Relaxed crystal structures

Mg2ZrN2 (P-3m1), relaxed in optB86b-vdW:
{"group": "P-3m1", "cell": {"a": 3.194, "c": 7.719}, "sites": [["Mg", "2d", "1/3", "2/3", 0.3278], ["Zr", "1a", 0, 0, 0], ["N", "2d", "1/3", "2/3", 0.8338]]}

LaMg2Bi2 (P-3m1), relaxed in optB86b-vdW:
{"group": "P-3m1", "cell": {"a": 4.84, "c": 7.57}, "sites": [["La", "1a", 0, 0, 0], ["Mg", "2d", "1/3", "2/3", 0.3585], ["Bi", "2d", "1/3", "2/3", 0.7517]]}

MgIr2Sn2 (P-3m1), relaxed in optB86b-vdW:
{"group": "P-3m1", "cell": {"a": 4.477, "c": 5.461}, "sites": [["Mg", "1a", 0, 0, 0], ["Ir", "2d", "1/3", "2/3", 0.1741], ["Sn", "2d", "1/3", "2/3", 0.6659]]}

MgAl2Ge2 (P-3m1), relaxed in optB86b-vdW:
{"group": "P-3m1", "cell": {"a": 4.108, "c": 6.778}, "sites": [["Mg", "1a", 0, 0, 0], ["Al", "2d", "1/3", "2/3", 0.369], ["Ge", "2d", "1/3", "2/3", 0.7614]]}

MgPd2In2 (P-3m1), relaxed in optB86b-vdW:
{"group": "P-3m1", "cell": {"a": 4.506, "c": 5.514}, "sites": [["Mg", "1a", 0, 0, 0], ["Pd", "2d", "1/3", "2/3", 0.1487], ["In", "2d", "1/3", "2/3", 0.6495]]}

Mg2PbBi2 (P-3m1), relaxed in optB86b-vdW:
{"group": "P-3m1", "cell": {"a": 4.841, "c": 7.666}, "sites": [["Mg", "2d", "1/3", "2/3", 0.3684], ["Pb", "1a", 0, 0, 0], ["Bi", "2d", "1/3", "2/3", 0.7593]]}

MgAl2Si2 (P-3m1), relaxed in optB86b-vdW:
{"group": "P-3m1", "cell": {"a": 4.07, "c": 6.671}, "sites": [["Mg", "1a", 0, 0, 0], ["Al", "2d", "1/3", "2/3", 0.3664], ["Si", "2d", "1/3", "2/3", 0.7578]]}

MgZn2Sb2 (P-3m1), relaxed in optB86b-vdW:
{"group": "P-3m1", "cell": {"a": 4.33, "c": 7.253}, "sites": [["Mg", "1a", 0, 0, 0], ["Zn", "2d", "1/3", "2/3", 0.3843], ["Sb", "2d", "1/3", "2/3", 0.7657]]}

Mg3Bi2 (P-3m1), relaxed in optB86b-vdW:
{"group": "P-3m1", "cell": {"a": 4.667, "c": 7.421}, "sites": [["Mg", "1a", 0, 0, 0], ["Mg", "2d", "1/3", "2/3", 0.3736], ["Bi", "2d", "1/3", "2/3", 0.7801]]}

MgZn2As2 (P-3m1), relaxed in optB86b-vdW:
{"group": "P-3m1", "cell": {"a": 4.06, "c": 6.696}, "sites": [["Mg", "1a", 0, 0, 0], ["Zn", "2d", "1/3", "2/3", 0.3749], ["As", "2d", "1/3", "2/3", 0.7637]]}

MgZn2N2 (P-3m1), relaxed in optB86b-vdW:
{"group": "P-3m1", "cell": {"a": 3.32, "c": 5.759}, "sites": [["Mg", "1a", 0, 0, 0], ["Zn", "2d", "1/3", "2/3", 0.3476], ["N", "2d", "1/3", "2/3", 0.769]]}

RaMg2Sb2 (P-3m1), relaxed in optB86b-vdW:
{"group": "P-3m1", "cell": {"a": 4.809, "c": 8.328}, "sites": [["Ra", "1a", 0, 0, 0], ["Mg", "2d", "1/3", "2/3", 0.378], ["Sb", "2d", "1/3", "2/3", 0.7271]]}
